Relaxed structures from a DFT study of cyclo[C(CH2CH3)(SiCl)CHCHCHCH] adsorbed on Ru/Si-terminated CsCl-type RuSi(110)

They can include metastable forms and reference structures, such as a clean host or a free molecule. Learned potentials proposed many of the starting structures, and made any amorphous part.

A slab (C7ClH9Ru32Si33), relaxed in rev-vdW-DF2 with the first 32 atoms held:
82
Lattice="10.1525 0 0 -3.3842 9.5719 0 0 0 25" pbc="T T F"
Ru 0.846 1.196 6
Si 3.384 1.196 6
Ru 5.922 1.196 6
Si 8.46 1.196 6
Si 0 3.59 6
Ru 2.538 3.59 6
Si 5.076 3.59 6
Ru 7.614 3.59 6
Ru -0.846 5.982 6
Si 1.692 5.982 6
Ru 4.23 5.982 6
Si 6.768 5.982 6
Si -1.692 8.375 6
Ru 0.846 8.375 6
Si 3.384 8.375 6
Ru 5.922 8.375 6
Si 0 0 8.072
Ru 2.538 0 8.072
Si 5.076 0 8.072
Ru 7.614 0 8.072
Ru -0.846 2.393 8.072
Si 1.692 2.393 8.072
Ru 4.23 2.393 8.072
Si 6.768 2.393 8.072
Si -1.692 4.786 8.072
Ru 0.846 4.786 8.072
Si 3.384 4.786 8.072
Ru 5.922 4.786 8.072
Ru -2.538 7.179 8.072
Si 0 7.179 8.072
Ru 2.538 7.179 8.072
Si 5.076 7.179 8.072
Ru 0.891 1.171 10.136
Ru 5.923 1.193 10.086
Ru 2.511 3.597 10.116
Ru 7.619 3.592 10.088
Ru -0.87 5.983 10.12
Ru 4.214 6.005 10.116
Ru 5.96 8.343 10.132
Ru 0.831 8.404 10.117
Si 3.406 8.404 10.148
Si 3.391 1.213 10.212
Si 8.442 1.208 10.185
Si -0.02 3.555 10.153
Si 5.08 3.586 10.16
Si 1.713 5.965 10.213
Si 6.754 5.971 10.211
Si -1.701 8.383 10.211
Si -0.038 7.211 12.029
Ru -0.839 2.403 12.122
Ru 4.264 2.41 12.125
Ru 5.913 4.748 12.124
Ru 4.217 9.55 12.119
Si 10.095 0.035 12.152
Ru 0.837 4.814 12.209
Ru 2.489 7.185 12.195
Si 5.084 0.009 12.266
Si 1.721 2.44 12.29
Si 6.784 2.377 12.323
Si 3.402 4.771 12.274
Si 8.458 4.775 12.255
Si 5.038 7.136 12.286
Ru -2.499 7.196 12.303
Ru -0.85 9.529 12.316
Si 1.228 6.294 14.092
C -2.535 8.054 14.398
C -1.659 9.26 14.411
C -1.704 6.902 14.469
C -0.31 8.824 14.498
H 1.37 0.652 14.778
H -2.089 5.948 14.828
H 6.588 8.089 14.755
C -0.289 7.332 14.868
H 0.481 9.472 14.882
Cl 2.468 5.712 15.704
C -0.238 7.289 16.435
H -0.107 5.101 16.577
H 0.771 7.588 16.755
H -0.93 8.066 16.807
H -1.699 5.766 17.011
C -0.616 5.946 17.063
H -0.33 5.934 18.124

A slab (C7ClH9Ru32Si33), relaxed in rev-vdW-DF2 with the first 32 atoms held:
82
Lattice="10.1525 0 0 -3.3842 9.5719 0 0 0 25" pbc="T T F"
Ru 0.846 1.196 6
Si 3.384 1.196 6
Ru 5.922 1.196 6
Si 8.46 1.196 6
Si 0 3.59 6
Ru 2.538 3.59 6
Si 5.076 3.59 6
Ru 7.614 3.59 6
Ru -0.846 5.982 6
Si 1.692 5.982 6
Ru 4.23 5.982 6
Si 6.768 5.982 6
Si -1.692 8.375 6
Ru 0.846 8.375 6
Si 3.384 8.375 6
Ru 5.922 8.375 6
Si 0 0 8.072
Ru 2.538 0 8.072
Si 5.076 0 8.072
Ru 7.614 0 8.072
Ru -0.846 2.393 8.072
Si 1.692 2.393 8.072
Ru 4.23 2.393 8.072
Si 6.768 2.393 8.072
Si -1.692 4.786 8.072
Ru 0.846 4.786 8.072
Si 3.384 4.786 8.072
Ru 5.922 4.786 8.072
Ru -2.538 7.179 8.072
Si 0 7.179 8.072
Ru 2.538 7.179 8.072
Si 5.076 7.179 8.072
Ru 0.802 1.221 10.135
Ru 5.922 1.2 10.087
Ru 2.5 3.623 10.135
Ru 7.626 3.564 10.118
Ru -0.818 5.98 10.118
Ru 4.247 5.96 10.117
Ru 0.842 8.374 10.087
Ru 5.949 8.367 10.116
Si 3.402 1.184 10.185
Si 8.454 1.179 10.211
Si 0.009 3.583 10.211
Si 5.052 3.559 10.15
Si 1.706 5.994 10.211
Si 6.747 5.998 10.213
Si -1.672 8.408 10.15
Si 3.38 8.378 10.16
Si -1.652 4.757 12.028
Ru 4.241 2.409 12.121
Ru 2.546 7.216 12.124
Ru -0.858 9.557 12.121
Ru 4.197 9.552 12.124
Si 1.747 2.354 12.151
Ru 5.963 4.782 12.202
Ru -2.522 7.142 12.202
Si 5.059 0.012 12.322
Ru -0.843 2.436 12.31
Si 6.76 2.385 12.262
Ru 0.806 4.769 12.311
Si 3.421 4.829 12.288
Si 0.004 7.189 12.262
Si 5.058 7.192 12.275
Si 6.74 9.523 12.288
Si 7.228 5.657 14.089
C -0.024 2.693 14.399
C 0.837 3.911 14.398
C 8.774 3.111 14.496
C -0.008 5.049 14.496
H 0.345 1.732 14.759
H 1.867 3.883 14.759
H 7.995 2.447 14.877
C -1.42 4.594 14.877
H 0.359 6.005 14.877
Cl 6.115 6.44 15.707
C -1.538 4.678 16.439
H 7.613 4.311 16.717
H -1.521 5.744 16.717
H -0.5 2.848 17.076
H 0.532 4.298 17.074
C -0.487 3.931 17.262
H -0.698 4.084 18.331

A slab (C7ClH9Ru32Si33), relaxed in rev-vdW-DF2 with the first 32 atoms held:
82
Lattice="10.1525 0 0 -3.3842 9.5719 0 0 0 25" pbc="T T F"
Ru 0.846 1.196 6
Si 3.384 1.196 6
Ru 5.922 1.196 6
Si 8.46 1.196 6
Si 0 3.59 6
Ru 2.538 3.59 6
Si 5.076 3.59 6
Ru 7.614 3.59 6
Ru -0.846 5.982 6
Si 1.692 5.982 6
Ru 4.23 5.982 6
Si 6.768 5.982 6
Si -1.692 8.375 6
Ru 0.846 8.375 6
Si 3.384 8.375 6
Ru 5.922 8.375 6
Si 0 0 8.072
Ru 2.538 0 8.072
Si 5.076 0 8.072
Ru 7.614 0 8.072
Ru -0.846 2.393 8.072
Si 1.692 2.393 8.072
Ru 4.23 2.393 8.072
Si 6.768 2.393 8.072
Si -1.692 4.786 8.072
Ru 0.846 4.786 8.072
Si 3.384 4.786 8.072
Ru 5.922 4.786 8.072
Ru -2.538 7.179 8.072
Si 0 7.179 8.072
Ru 2.538 7.179 8.072
Si 5.076 7.179 8.072
Ru 0.819 1.204 10.117
Ru 5.926 1.198 10.087
Ru 2.522 3.612 10.116
Ru 7.587 3.592 10.118
Ru 4.269 5.949 10.135
Ru -0.857 6.008 10.118
Ru 0.846 8.371 10.087
Ru 5.967 8.351 10.135
Si 3.388 1.194 10.16
Si 8.44 1.164 10.15
Si 0.022 3.574 10.213
Si 5.062 3.578 10.211
Si 1.716 6.013 10.15
Si 6.76 5.989 10.211
Si -1.686 8.393 10.211
Si 3.366 8.388 10.185
Si 8.42 4.815 12.028
Ru 2.571 0.02 12.124
Ru 7.626 0.015 12.121
Ru 4.223 2.355 12.124
Ru 2.528 7.163 12.121
Ru 9.29 2.43 12.202
Ru 0.806 4.79 12.201
Si 5.022 7.218 12.151
Si 0.029 0.049 12.288
Si 1.71 2.38 12.275
Si 6.764 2.382 12.262
Si 3.347 4.743 12.288
Ru 5.963 4.803 12.31
Ru 7.612 7.136 12.31
Si 0.008 7.187 12.262
Si 1.71 9.559 12.322
Si -0.458 3.917 14.089
C 5.931 5.659 14.398
C 6.79 6.878 14.399
C 6.779 4.522 14.496
C -2.007 6.463 14.497
H 4.902 5.684 14.76
H 6.419 7.839 14.758
H 6.414 3.565 14.876
C 8.19 4.979 14.876
H -1.23 7.129 14.878
Cl 0.653 3.132 15.706
C 8.309 4.895 16.439
H 8.306 3.829 16.715
H -0.848 5.275 16.718
H 6.234 5.241 17.076
H 7.239 6.709 17.073
C 7.246 5.626 17.262
H 7.462 5.481 18.331

A slab (C7ClH9Ru32Si33), relaxed in rev-vdW-DF2 with the first 32 atoms held:
82
Lattice="10.1525 0 0 -3.3842 9.5719 0 0 0 25" pbc="T T F"
Ru 0.846 1.196 6
Si 3.384 1.196 6
Ru 5.922 1.196 6
Si 8.46 1.196 6
Si 0 3.59 6
Ru 2.538 3.59 6
Si 5.076 3.59 6
Ru 7.614 3.59 6
Ru -0.846 5.982 6
Si 1.692 5.982 6
Ru 4.23 5.982 6
Si 6.768 5.982 6
Si -1.692 8.375 6
Ru 0.846 8.375 6
Si 3.384 8.375 6
Ru 5.922 8.375 6
Si 0 0 8.072
Ru 2.538 0 8.072
Si 5.076 0 8.072
Ru 7.614 0 8.072
Ru -0.846 2.393 8.072
Si 1.692 2.393 8.072
Ru 4.23 2.393 8.072
Si 6.768 2.393 8.072
Si -1.692 4.786 8.072
Ru 0.846 4.786 8.072
Si 3.384 4.786 8.072
Ru 5.922 4.786 8.072
Ru -2.538 7.179 8.072
Si 0 7.179 8.072
Ru 2.538 7.179 8.072
Si 5.076 7.179 8.072
Ru 0.889 1.172 10.132
Ru 5.922 1.191 10.088
Si -0.02 3.559 10.148
Ru 2.512 3.598 10.116
Ru 7.618 3.591 10.086
Ru -0.878 5.987 10.117
Ru 4.215 6.006 10.117
Ru 5.961 8.342 10.136
Ru 0.838 8.398 10.12
Si 3.39 1.214 10.21
Si 8.443 1.211 10.185
Si 5.081 3.587 10.16
Si 1.715 5.969 10.213
Si 6.755 5.971 10.212
Si -1.702 8.382 10.211
Si 3.409 8.406 10.153
Si -0.043 7.204 12.029
Ru -0.831 2.413 12.12
Ru 4.263 2.414 12.124
Ru 5.917 4.748 12.125
Ru 4.223 9.561 12.122
Si 10.101 0.043 12.152
Ru 0.824 4.83 12.195
Ru 2.508 7.178 12.209
Si 5.086 0.006 12.255
Si 1.72 2.443 12.286
Si 6.788 2.383 12.323
Si 3.404 4.774 12.275
Si 8.455 4.776 12.266
Si 5.042 7.135 12.29
Ru -2.499 7.197 12.317
Ru -0.85 9.53 12.304
Si 1.242 6.314 14.092
C -2.516 8.05 14.412
C -1.67 9.277 14.399
C -1.655 6.922 14.498
C -0.307 8.877 14.47
H 1.339 0.665 14.755
H 6.609 8.064 14.778
H 0.465 9.557 14.829
H -2.003 5.961 14.882
C -0.242 7.399 14.869
Cl 2.205 5.34 15.704
C -0.186 7.365 16.436
H 1.92 7.967 16.589
H -0.13 6.313 16.755
H -1.151 7.756 16.807
H 0.763 9.251 17.01
C 0.952 8.17 17.067
H 1.05 7.907 18.13
